Relaxed structures: Fd-3m La2Zr2O7(110) on R-3c LaAlO3(10-14)

1 cell of La2Zr2O7(110) on 2 of LaAlO3(10-14), with [1-10] along [20-2-1]; the film is strained by −0.8% and −0.9% in the plane and +0.8% along its normal. The learned potential PET-MAD placed the film on the substrate, for up to three pairs of terminations. DFT then relaxed up to 6 Å on each side of the interface, with the rest of the substrate held and the rest of the film rigid, and the same atoms of each slab alone.

The interface (28 Al, 48 La, 154 O and 20 Zr atoms), relaxed in r2SCAN+rVV10:
250
Lattice="0 7.5583 0 -10.6992 0 0 0 0 53.76" pbc="T T F"
O -6.368 3.742 7.145
O -1.018 3.742 7.145
O -6.383 7.544 7.188
O -1.034 7.544 7.188
O -8.215 1.871 8.053
La -5.407 1.87 8.146
O -2.865 1.871 8.053
La -0.058 1.87 8.146
O -8.096 5.635 8.112
La -5.431 5.641 8.11
O -2.747 5.635 8.112
La -0.081 5.641 8.11
Al -7.858 3.738 8.235
Al -2.508 3.738 8.235
Al -7.878 7.549 8.257
Al -2.529 7.549 8.257
O -9.45 7.492 9.334
O -4.1 7.492 9.334
O -9.392 3.794 9.41
O -4.043 3.794 9.41
O -6.826 0.053 9.728
O -1.476 0.053 9.728
O -6.765 3.668 9.661
O -1.415 3.668 9.661
La -8.053 5.626 10.849
O -5.439 5.645 10.832
La -2.703 5.626 10.849
O -0.089 5.645 10.832
Al -10.692 7.535 10.85
Al -5.343 7.535 10.85
O -10.573 1.863 10.87
La -8.053 1.879 10.896
O -5.223 1.863 10.87
La -2.703 1.879 10.896
Al -5.355 3.751 10.851
Al -0.006 3.751 10.851
O -9.265 7.44 12.092
O -3.915 7.44 12.092
O -6.688 3.67 12.205
O -1.338 3.67 12.205
O -9.368 3.849 12.195
O -4.018 3.849 12.195
O -6.576 0.06 12.313
O -1.226 0.06 12.313
O -8.175 1.868 13.526
La -5.35 1.868 13.526
O -2.825 1.868 13.526
La 0 1.868 13.526
Al -8.024 3.758 13.526
Al -2.675 3.758 13.526
O -7.874 5.647 13.526
La -5.35 5.647 13.526
O -2.524 5.647 13.526
La 0 5.647 13.526
Al -8.024 7.537 13.526
Al -2.675 7.537 13.526
O -6.612 3.655 14.786
O -1.262 3.655 14.786
O -9.437 7.434 14.786
O -4.087 7.434 14.786
O -6.762 0.089 14.936
O -1.413 0.089 14.936
O -9.287 3.868 14.936
O -3.937 3.868 14.936
O -10.549 1.875 16.196
La -8.024 1.875 16.196
O -5.199 1.875 16.196
La -2.675 1.875 16.196
Al -5.35 3.765 16.196
Al 0 3.765 16.196
La -8.024 5.654 16.196
O -5.5 5.654 16.196
La -2.675 5.654 16.196
O -0.15 5.654 16.196
Al -5.35 7.544 16.196
Al 0 7.544 16.196
O -6.762 3.662 17.455
O -1.413 3.662 17.455
O -9.287 7.441 17.455
O -3.937 7.441 17.455
O -6.612 0.096 17.606
O -1.262 0.096 17.606
O -9.437 3.875 17.606
O -4.087 3.875 17.606
O -8.175 1.882 18.865
La -5.35 1.882 18.865
O -2.825 1.882 18.865
La 0 1.882 18.865
Al -8.024 3.772 18.865
Al -2.675 3.772 18.865
O -7.874 5.662 18.865
La -5.35 5.662 18.865
O -2.524 5.662 18.865
La 0 5.662 18.865
Al -8.024 7.551 18.865
Al -2.675 7.551 18.865
O -6.576 3.683 20.075
O -1.214 3.689 20.072
O -6.694 0.087 20.186
O -1.341 0.081 20.201
O -9.357 7.461 20.237
O -4.021 7.46 20.199
O -9.246 3.866 20.347
O -3.91 3.868 20.304
O -10.555 1.887 21.532
La -8.058 1.873 21.5
O -5.241 1.886 21.524
La -2.699 1.873 21.477
Al -5.362 3.777 21.533
O -5.463 5.664 21.54
La -2.679 5.684 21.517
Al -5.377 7.554 21.532
Al -0.015 0.001 21.584
Al -0.001 3.772 21.578
La -8.059 5.689 21.553
O -0.073 5.664 21.559
O -1.518 3.699 22.62
O -6.796 0.07 22.73
O -6.869 3.708 22.657
O -1.426 0.086 22.754
O -4.165 3.824 23.027
O -4.094 7.51 22.966
O -9.448 7.516 23.118
O -9.525 3.814 23.203
Al -2.608 3.767 24.008
Al -2.614 0.01 24.06
Al -7.875 3.766 24.149
Al -7.849 0.009 24.175
O -2.804 5.657 24.224
O -8.166 1.883 24.329
La -5.425 1.886 24.266
O -2.928 1.899 24.263
O -8.066 5.67 24.282
La -5.425 5.672 24.318
La -10.674 1.865 24.457
La -10.683 5.688 24.502
O -6.385 3.769 25.216
O -1.224 3.76 25.187
O -6.372 0.007 25.259
O -1.32 0.012 25.298
O -10.564 1.702 26.911
O -10.551 5.854 26.895
La -1.599 3.756 27.432
Zr -1.161 7.557 27.351
O -2.572 1.482 27.771
O -2.568 6.055 27.765
O -3.774 3.769 28.75
La -9.247 1.909 29.064
La -9.252 5.639 29.084
O -4.837 7.547 29.122
O -7.713 3.773 29.188
O -0.107 3.772 29.188
O -8.061 7.55 29.223
O -0.335 7.551 29.225
Zr -3.931 1.79 29.287
Zr -3.924 5.749 29.285
O -2.599 1.63 30.755
O -5.325 2.163 30.769
O -5.319 5.373 30.772
O -2.595 5.914 30.756
Zr -6.693 3.77 30.994
La -6.684 7.55 31.028
Zr -1.22 7.552 31.119
La -1.104 3.771 31.238
O -10.666 1.561 31.469
O -7.994 2.22 31.454
O -7.993 5.324 31.452
O -10.663 5.984 31.465
Zr -9.305 1.882 33.023
La -3.954 1.882 33.025
O -10.186 3.774 33.024
O -5.759 3.76 33.025
O -2.603 3.774 33.025
Zr -9.303 5.661 33.025
La -3.953 5.661 33.024
O -8.423 7.549 33.027
O -5.303 7.549 33.025
O -2.144 7.557 33.025
O -10.637 1.561 34.62
O -7.97 2.204 34.616
O -7.976 5.337 34.622
O -10.633 5.984 34.618
Zr -6.629 3.772 34.946
La -1.278 3.773 34.945
La -6.629 7.552 34.946
Zr -1.278 7.551 34.946
O -2.627 1.557 35.272
O -5.282 2.209 35.276
O -5.289 5.342 35.272
O -2.619 5.983 35.273
La -9.303 1.882 36.866
Zr -3.953 1.882 36.867
O -10.653 3.77 36.867
O -7.494 3.778 36.867
O -3.073 3.77 36.869
La -9.303 5.661 36.867
Zr -3.955 5.662 36.865
O -0.41 7.539 36.867
O -7.953 7.553 36.867
O -4.836 7.553 36.865
O -2.626 1.558 38.464
O -5.283 2.205 38.46
O -5.287 5.34 38.462
O -2.62 5.984 38.458
Zr -6.627 3.772 38.788
La -1.28 3.773 38.788
La -6.628 7.552 38.787
Zr -1.28 7.551 38.788
O -10.639 1.563 39.114
O -7.969 2.204 39.115
O -7.976 5.336 39.114
O -10.632 5.989 39.118
Zr -9.305 1.882 40.707
La -3.954 1.882 40.709
O -10.186 3.774 40.708
O -5.759 3.76 40.709
O -2.603 3.774 40.709
Zr -9.303 5.661 40.709
La -3.953 5.661 40.708
O -8.423 7.549 40.711
O -5.303 7.549 40.709
O -2.144 7.557 40.709
O -7.97 2.216 42.25
O -10.657 1.577 42.274
O -7.971 5.328 42.257
O -10.658 5.968 42.275
La -1.135 3.773 42.515
Zr -1.218 7.553 42.553
Zr -6.688 3.769 42.75
La -6.649 7.554 42.75
O -2.585 1.591 42.95
O -2.587 5.956 42.944
O -5.303 2.204 43.037
O -5.3 5.338 43.025
Zr -3.835 1.782 44.474
O -7.764 3.769 44.539
Zr -3.838 5.759 44.467
O -0.4 7.548 44.464
O -8.101 7.551 44.491
La -9.293 1.909 44.627
O -0.225 3.77 44.584
La -9.293 5.634 44.617
O -4.794 7.55 44.577
O -3.453 3.773 44.868
O -2.611 1.464 46.068
O -2.612 6.075 46.063
Zr -1.079 7.55 46.303
La -1.47 3.784 46.418
O -10.66 1.687 46.633
O -10.668 5.844 46.632

The strained slab of Fd-3m La2Zr2O7(110) alone (20 La, 70 O and 20 Zr atoms), relaxed in r2SCAN+rVV10:
110
Lattice="0 7.5583 0 -10.6992 0 0 0 0 33.6" pbc="T T F"
O -0.008 1.698 7.035
O -0.012 5.837 7.036
La -1.483 3.776 7.249
Zr -1.106 7.55 7.359
O -2.644 1.466 7.598
O -2.644 6.071 7.599
O -3.487 3.77 8.788
La -9.315 1.907 9.041
La -9.314 5.632 9.043
O -7.774 3.77 9.122
O -0.211 3.77 9.089
O -4.826 7.548 9.082
Zr -3.873 1.783 9.19
Zr -3.874 5.756 9.192
O -8.113 7.548 9.153
O -0.428 7.55 9.194
O -5.327 2.196 10.64
O -5.325 5.341 10.646
O -2.609 1.6 10.711
O -2.61 5.942 10.713
Zr -6.713 3.769 10.918
La -6.679 7.549 10.923
La -1.18 3.77 11.144
Zr -1.247 7.55 11.111
O -10.683 1.57 11.39
O -8.002 2.209 11.399
O -7.999 5.33 11.4
O -10.682 5.972 11.389
Zr -9.333 1.881 12.958
La -3.982 1.881 12.96
O -10.214 3.773 12.958
O -5.788 3.759 12.96
O -2.632 3.773 12.96
Zr -9.331 5.66 12.96
La -3.982 5.66 12.959
O -8.451 7.548 12.962
O -5.332 7.547 12.96
O -2.173 7.556 12.959
O -10.666 1.56 14.555
O -7.998 2.203 14.551
O -8.004 5.336 14.557
O -10.662 5.983 14.553
Zr -6.658 3.771 14.88
La -1.307 3.772 14.879
La -6.658 7.551 14.88
Zr -1.306 7.55 14.88
O -2.655 1.555 15.206
O -5.311 2.208 15.211
O -5.318 5.341 15.206
O -2.648 5.981 15.208
La -9.331 1.881 16.801
Zr -3.982 1.88 16.802
O -10.682 3.768 16.802
O -7.523 3.777 16.801
O -3.102 3.769 16.803
La -9.332 5.66 16.802
Zr -3.984 5.66 16.8
O -0.438 7.538 16.802
O -7.981 7.552 16.802
O -4.865 7.552 16.8
O -2.655 1.557 18.399
O -5.312 2.204 18.395
O -5.316 5.339 18.396
O -2.649 5.982 18.393
Zr -6.656 3.771 18.722
La -1.308 3.772 18.722
Zr -1.308 7.55 18.722
La -6.656 7.551 18.721
O -10.667 1.562 19.048
O -7.997 2.202 19.05
O -8.005 5.335 19.048
O -10.661 5.987 19.053
Zr -9.333 1.881 20.642
La -3.982 1.881 20.643
O -10.214 3.773 20.642
O -5.788 3.759 20.644
O -2.632 3.773 20.643
Zr -9.331 5.66 20.644
La -3.982 5.66 20.643
O -8.451 7.548 20.645
O -5.332 7.547 20.644
O -2.173 7.556 20.643
O -10.685 1.576 22.209
O -7.998 2.215 22.184
O -8 5.327 22.192
O -10.687 5.967 22.209
La -1.163 3.772 22.45
Zr -1.246 7.552 22.488
Zr -6.717 3.768 22.684
La -6.678 7.553 22.685
O -2.614 1.589 22.884
O -2.615 5.954 22.879
O -5.332 2.202 22.972
O -5.329 5.337 22.96
Zr -3.864 1.78 24.409
Zr -3.867 5.758 24.402
O -8.13 7.549 24.425
O -0.429 7.547 24.399
O -7.793 3.768 24.474
O -0.254 3.769 24.518
O -4.823 7.549 24.511
La -9.322 1.908 24.562
La -9.322 5.633 24.551
O -3.481 3.772 24.802
O -2.64 1.462 26.003
O -2.641 6.073 25.997
Zr -1.107 7.549 26.237
La -1.499 3.783 26.353
O -10.688 1.685 26.568
O -10.697 5.843 26.566

The interface (28 Al, 48 La, 154 O and 20 Zr atoms), relaxed in r2SCAN+rVV10:
250
Lattice="0 7.5583 0 -10.6992 0 0 0 0 53.76" pbc="T T F"
O -7.047 3.746 7.232
O -1.698 3.746 7.232
O -9.006 7.523 7.23
O -3.656 7.523 7.23
O -10.644 1.879 8.193
La -8.034 1.887 8.197
O -5.295 1.879 8.193
La -2.684 1.887 8.197
La -8.015 5.663 8.196
O -5.403 5.656 8.195
La -2.665 5.663 8.196
O -0.053 5.656 8.195
Al -5.57 3.759 8.317
Al -0.221 3.759 8.317
Al -10.479 7.539 8.316
Al -5.129 7.539 8.316
O -6.769 0.034 9.374
O -1.42 0.034 9.374
O -9.282 3.813 9.379
O -3.932 3.813 9.379
O -6.559 3.696 9.806
O -1.21 3.696 9.806
O -9.491 7.476 9.805
O -4.142 7.476 9.805
La -10.697 1.863 10.945
O -8.128 1.865 10.923
La -5.348 1.863 10.945
O -2.779 1.865 10.923
Al -8.01 3.753 10.929
Al -2.66 3.753 10.929
O -7.919 5.645 10.921
La -5.352 5.641 10.946
O -2.57 5.645 10.921
La -0.003 5.641 10.946
Al -8.039 7.532 10.928
Al -2.69 7.532 10.928
O -6.644 0.058 12.218
O -1.294 0.058 12.218
O -9.403 3.838 12.22
O -4.054 3.838 12.22
O -6.74 3.661 12.328
O -1.391 3.661 12.328
O -9.307 7.439 12.33
O -3.958 7.439 12.33
O -10.549 1.861 13.603
La -8.024 1.861 13.603
O -5.199 1.861 13.603
La -2.675 1.861 13.603
Al -5.35 3.75 13.603
Al 0 3.75 13.603
La -8.024 5.64 13.603
O -5.5 5.64 13.603
La -2.675 5.64 13.603
O -0.15 5.64 13.603
Al -5.35 7.53 13.603
Al 0 7.53 13.603
O -6.762 3.647 14.863
O -1.413 3.647 14.863
O -9.287 7.427 14.863
O -3.937 7.427 14.863
O -6.612 0.081 15.013
O -1.262 0.081 15.013
O -9.437 3.861 15.013
O -4.087 3.861 15.013
O -8.175 1.868 16.273
La -5.35 1.868 16.273
O -2.825 1.868 16.273
La 0 1.868 16.273
Al -8.024 3.758 16.273
Al -2.675 3.758 16.273
O -7.874 5.647 16.273
La -5.35 5.647 16.273
O -2.524 5.647 16.273
La 0 5.647 16.273
Al -8.024 7.537 16.273
Al -2.675 7.537 16.273
O -6.612 3.655 17.533
O -1.262 3.655 17.533
O -9.437 7.434 17.533
O -4.087 7.434 17.533
O -6.762 0.089 17.683
O -1.413 0.089 17.683
O -9.287 3.868 17.683
O -3.937 3.868 17.683
O -10.549 1.875 18.943
La -8.024 1.875 18.943
O -5.199 1.875 18.943
La -2.675 1.875 18.943
Al -5.35 3.765 18.943
Al 0 3.765 18.943
La -8.024 5.654 18.943
O -5.5 5.654 18.943
La -2.675 5.654 18.943
O -0.15 5.654 18.943
Al -5.35 7.544 18.943
Al 0 7.544 18.943
O -6.755 0.07 20.203
O -1.399 0.083 20.211
O -9.307 3.855 20.227
O -3.947 3.851 20.205
O -4.063 7.46 20.344
O -6.632 3.687 20.363
O -1.279 3.671 20.358
O -9.426 7.459 20.374
La -10.675 1.868 21.618
O -8.127 1.869 21.616
La -5.36 1.872 21.558
O -2.766 1.871 21.649
Al -2.688 3.762 21.616
La -10.685 5.649 21.623
O -7.942 5.646 21.629
La -5.382 5.649 21.557
O -2.55 5.644 21.628
Al -2.631 7.538 21.622
Al -8.068 3.76 21.67
Al -8.008 7.541 21.659
O -6.516 0.026 22.685
O -1.166 0.032 22.738
O -4.138 3.827 22.706
O -9.542 3.797 22.766
O -3.842 7.47 23.17
O -6.85 3.705 23.265
O -1.483 3.712 23.274
O -9.224 7.497 23.317
Al -5.182 3.755 24.095
Al -5.447 7.533 24.061
O -5.243 1.862 24.197
O -5.366 5.634 24.233
Al -10.53 3.759 24.253
Al -0.224 7.535 24.252
La -2.708 1.85 24.404
O 0.001 1.854 24.4
La -2.703 5.634 24.41
O -0.087 5.646 24.38
La -8.055 1.883 24.612
La -8.028 5.634 24.61
O -6.692 0.006 25.299
O -1.727 7.539 25.314
O -9.14 3.777 25.398
O -3.921 3.768 25.42
O -7.444 1.834 26.978
O -7.45 5.748 26.989
Zr -6.223 0.014 27.302
La -5.713 3.8 27.296
O -4.734 1.463 27.623
O -4.732 6.122 27.618
O -3.833 3.795 28.827
La -8.784 1.96 29.016
La -8.782 5.632 29.026
O -9.974 0.017 29.137
O -2.531 0.015 29.093
O -10.357 3.794 29.13
O -7.174 3.792 29.129
O -7.006 0.017 29.158
Zr -3.475 1.797 29.229
Zr -3.473 5.792 29.231
O -4.771 1.616 30.705
O -2.052 2.209 30.67
O -2.056 5.378 30.675
O -4.771 5.977 30.705
La -0.67 0.017 30.938
Zr -0.669 3.793 30.937
Zr -6.161 0.017 31.078
La -6.224 3.795 31.153
O -7.404 1.593 31.396
O -10.081 2.236 31.401
O -10.083 5.353 31.402
O -7.404 6 31.395
O -9.635 0.015 32.965
O -5.214 0.023 32.962
O -2.055 0.014 32.963
Zr -8.753 1.906 32.961
La -3.405 1.906 32.962
O -7.872 3.798 32.961
O -4.756 3.798 32.962
O -1.599 3.784 32.963
Zr -8.755 5.685 32.963
La -3.406 5.685 32.962
O -7.421 1.585 34.557
O -10.088 2.228 34.554
O -10.082 5.361 34.56
O -7.425 6.008 34.555
Zr -6.081 0.017 34.883
La -0.729 0.018 34.883
La -6.081 3.797 34.882
Zr -0.729 3.796 34.883
O -4.732 1.581 35.209
O -2.076 2.234 35.214
O -2.07 5.366 35.209
O -4.74 6.007 35.211
O -10.105 0.019 36.804
O -6.949 0.005 36.805
O -2.523 0.019 36.803
La -8.755 1.906 36.804
Zr -3.406 1.906 36.805
O -10.564 3.802 36.804
O -7.405 3.793 36.805
O -4.286 3.794 36.806
La -8.755 5.685 36.804
Zr -3.404 5.686 36.803
O -4.733 1.582 38.402
O -2.075 2.229 38.397
O -2.071 5.364 38.399
O -4.739 6.008 38.396
Zr -6.079 0.017 38.725
La -0.731 0.018 38.724
La -6.079 3.797 38.725
Zr -0.732 3.796 38.725
O -7.42 1.587 39.051
O -10.089 2.228 39.053
O -10.082 5.36 39.051
O -7.426 6.013 39.055
O -9.635 0.015 40.648
O -5.214 0.023 40.646
O -2.055 0.014 40.647
Zr -8.753 1.906 40.645
La -3.405 1.906 40.646
O -7.872 3.798 40.645
O -4.756 3.798 40.646
O -1.599 3.784 40.647
Zr -8.755 5.685 40.647
La -3.406 5.685 40.646
O -7.401 1.601 42.212
O -10.088 2.24 42.187
O -10.087 5.352 42.195
O -7.4 5.992 42.212
Zr -6.141 0.019 42.491
La -6.224 3.797 42.452
La -0.71 0.02 42.688
Zr -0.67 3.793 42.687
O -4.774 1.615 42.887
O -4.772 5.98 42.882
O -2.056 2.228 42.975
O -2.059 5.362 42.963
O -9.957 0.016 44.428
O -6.958 0.014 44.401
Zr -3.524 1.806 44.412
Zr -3.521 5.783 44.404
O -2.564 0.016 44.514
O -10.294 3.793 44.476
O -7.133 3.795 44.521
La -8.765 1.933 44.565
La -8.765 5.658 44.554
O -3.906 3.797 44.805
O -4.748 1.488 46.006
O -4.747 6.098 46
Zr -6.28 0.016 46.24
La -5.889 3.808 46.356
O -7.398 1.711 46.571
O -7.39 5.868 46.569

The interface (28 Al, 48 La, 154 O and 20 Zr atoms), relaxed in r2SCAN+rVV10:
250
Lattice="0 7.5583 0 -10.6992 0 0 0 0 53.76" pbc="T T F"
O -9.023 3.75 7.247
O -3.673 3.75 7.247
O -7.03 7.53 7.25
O -1.681 7.53 7.25
O -10.662 1.844 8.221
La -8.033 1.843 8.197
O -5.313 1.844 8.221
La -2.683 1.843 8.197
La -8.016 5.625 8.197
O -5.384 5.625 8.219
La -2.667 5.625 8.197
O -0.035 5.625 8.219
Al -10.488 3.741 8.338
Al -5.138 3.741 8.338
Al -5.562 7.52 8.339
Al -0.212 7.52 8.339
O -6.793 3.704 9.348
O -1.443 3.704 9.348
O -9.258 7.483 9.353
O -3.909 7.483 9.353
O -6.54 0.001 9.849
O -1.19 0.001 9.849
O -9.511 3.781 9.847
O -4.161 3.781 9.847
O -8.101 1.855 10.925
O -2.752 1.855 10.925
Al -8.023 3.744 10.931
Al -2.673 3.744 10.931
O -7.946 5.633 10.926
O -2.597 5.633 10.926
Al -8.027 7.523 10.932
Al -2.677 7.523 10.932
La -10.692 1.851 10.952
La -5.343 1.851 10.952
La -5.358 5.63 10.952
La -0.008 5.63 10.952
O -6.571 3.674 12.144
O -1.222 3.674 12.144
O -9.477 7.453 12.146
O -4.128 7.453 12.146
O -6.819 0.045 12.412
O -1.47 0.045 12.412
O -9.23 3.824 12.413
O -3.88 3.824 12.413
O -10.549 1.861 13.607
La -8.024 1.861 13.607
O -5.199 1.861 13.607
La -2.675 1.861 13.607
Al -5.35 3.75 13.607
Al 0 3.75 13.607
La -8.024 5.64 13.607
O -5.5 5.64 13.607
La -2.675 5.64 13.607
O -0.15 5.64 13.607
Al -5.35 7.53 13.607
Al 0 7.53 13.607
O -6.762 3.647 14.866
O -1.413 3.647 14.866
O -9.287 7.427 14.866
O -3.937 7.427 14.866
O -6.612 0.081 15.016
O -1.262 0.081 15.016
O -9.437 3.861 15.016
O -4.087 3.861 15.016
O -8.175 1.868 16.276
La -5.35 1.868 16.276
O -2.825 1.868 16.276
La 0 1.868 16.276
Al -8.024 3.758 16.276
Al -2.675 3.758 16.276
O -7.874 5.647 16.276
La -5.35 5.647 16.276
O -2.524 5.647 16.276
La 0 5.647 16.276
Al -8.024 7.537 16.276
Al -2.675 7.537 16.276
O -6.612 3.655 17.536
O -1.262 3.655 17.536
O -9.437 7.434 17.536
O -4.087 7.434 17.536
O -6.762 0.089 17.686
O -1.413 0.089 17.686
O -9.287 3.868 17.686
O -3.937 3.868 17.686
O -10.549 1.875 18.946
La -8.024 1.875 18.946
O -5.199 1.875 18.946
La -2.675 1.875 18.946
Al -5.35 3.765 18.946
Al 0 3.765 18.946
La -8.024 5.654 18.946
O -5.5 5.654 18.946
La -2.675 5.654 18.946
O -0.15 5.654 18.946
Al -5.35 7.544 18.946
Al 0 7.544 18.946
O -6.831 3.698 20.123
O -1.475 3.688 20.144
O -3.872 7.474 20.127
O -9.236 7.464 20.153
O -6.565 0.054 20.436
O -1.207 0.066 20.445
O -4.128 3.837 20.419
O -9.501 3.844 20.46
La -5.355 1.893 21.537
La -5.385 5.661 21.539
La -10.669 1.89 21.636
O -8.12 1.879 21.611
Al -2.645 3.773 21.631
La -10.687 5.671 21.639
O -7.961 5.667 21.639
O -2.577 5.666 21.642
Al -2.676 7.549 21.615
O -2.738 1.88 21.654
Al -8.047 3.771 21.675
Al -8.062 7.552 21.669
O -6.518 3.724 22.627
O -1.154 3.737 22.731
O -9.569 7.525 22.74
O -4.172 7.514 22.661
O -3.817 3.818 23.202
O -6.89 0.044 23.287
O -1.513 0.025 23.317
O -9.198 3.805 23.369
Al -5.234 0.001 24.045
Al -5.485 3.778 24.01
O -5.258 1.92 24.15
O -5.355 5.647 24.133
Al -0.208 3.775 24.258
Al -10.517 7.555 24.262
La -2.706 1.885 24.396
O -0.027 1.894 24.411
La -2.705 5.68 24.413
O -0.094 5.665 24.401
La -7.943 1.85 24.678
La -7.931 5.707 24.667
O -6.687 3.762 25.342
O -1.754 3.768 25.341
O -9.128 7.545 25.4
O -4.056 7.531 25.37
O -6.7 1.45 26.84
O -6.733 6.056 26.848
La -5.112 3.704 27.204
Zr -5.306 7.505 27.18
O -3.908 1.612 27.534
O -3.915 5.842 27.52
La -7.933 1.833 29.027
O -6.428 3.728 29.008
La -7.931 5.626 29.025
O -1.833 7.505 29.038
O -9.442 3.728 29.06
O -3.37 3.728 29.132
O -5.948 7.513 29.111
Zr -2.72 1.772 29.204
Zr -2.724 5.682 29.197
O -9.148 7.508 29.154
O -1.205 2.171 30.547
O -1.212 5.28 30.547
O -3.925 1.527 30.74
O -3.927 5.933 30.735
Zr -10.513 3.728 30.862
La -10.6 7.506 30.875
La -5.314 3.731 31.034
Zr -5.33 7.509 31.06
O -6.595 1.541 31.3
O -9.261 2.156 31.348
O -9.265 5.3 31.349
O -6.595 5.92 31.3
Zr -7.918 1.84 32.908
La -2.57 1.84 32.91
O -7.037 3.731 32.909
O -3.92 3.731 32.91
O -0.764 3.718 32.911
Zr -7.92 5.618 32.91
La -2.57 5.619 32.91
O -8.8 7.506 32.912
O -4.379 7.514 32.91
O -1.22 7.506 32.911
O -6.586 1.519 34.505
O -9.253 2.162 34.502
O -9.247 5.295 34.508
O -6.59 5.942 34.503
Zr -10.593 3.729 34.831
La -5.245 3.73 34.83
La -10.593 7.51 34.831
Zr -5.246 7.509 34.831
O -3.897 1.514 35.157
O -1.241 2.167 35.161
O -1.234 5.3 35.157
O -3.904 5.94 35.158
La -7.92 1.84 36.752
Zr -2.57 1.839 36.752
O -9.729 3.735 36.752
O -6.57 3.727 36.753
O -3.45 3.727 36.754
La -7.919 5.619 36.752
Zr -2.568 5.619 36.75
O -9.27 7.51 36.752
O -6.114 7.497 36.753
O -1.687 7.51 36.751
O -3.898 1.515 38.349
O -1.24 2.162 38.345
O -1.236 5.298 38.347
O -3.903 5.941 38.343
Zr -10.595 3.73 38.673
La -5.244 3.731 38.673
La -10.595 7.51 38.672
Zr -5.244 7.508 38.673
O -6.584 1.52 38.999
O -9.254 2.161 39.001
O -9.247 5.293 38.999
O -6.591 5.946 39.003
Zr -7.918 1.84 40.592
La -2.57 1.84 40.594
O -7.037 3.731 40.593
O -3.92 3.731 40.594
O -0.764 3.718 40.594
Zr -7.92 5.618 40.594
La -2.57 5.619 40.593
O -8.8 7.506 40.596
O -4.379 7.514 40.594
O -1.22 7.506 40.594
O -9.253 2.173 42.135
O -9.252 5.285 42.142
O -6.566 1.535 42.16
O -6.565 5.925 42.16
La -5.389 3.73 42.4
Zr -5.306 7.511 42.438
Zr -10.534 3.727 42.635
La -10.573 7.512 42.635
O -3.938 1.548 42.835
O -3.937 5.913 42.83
O -1.22 2.161 42.922
O -1.223 5.295 42.91
O -6.123 7.506 44.349
Zr -2.688 1.739 44.36
O -9.458 3.726 44.424
Zr -2.685 5.717 44.352
O -9.121 7.508 44.376
La -7.93 1.866 44.512
O -6.298 3.728 44.469
La -7.929 5.591 44.502
O -1.729 7.508 44.462
O -3.071 3.73 44.753
O -3.911 6.032 45.948
O -3.912 1.421 45.954
Zr -5.445 7.508 46.188
La -5.053 3.742 46.304
O -6.563 1.644 46.519
O -6.555 5.801 46.517
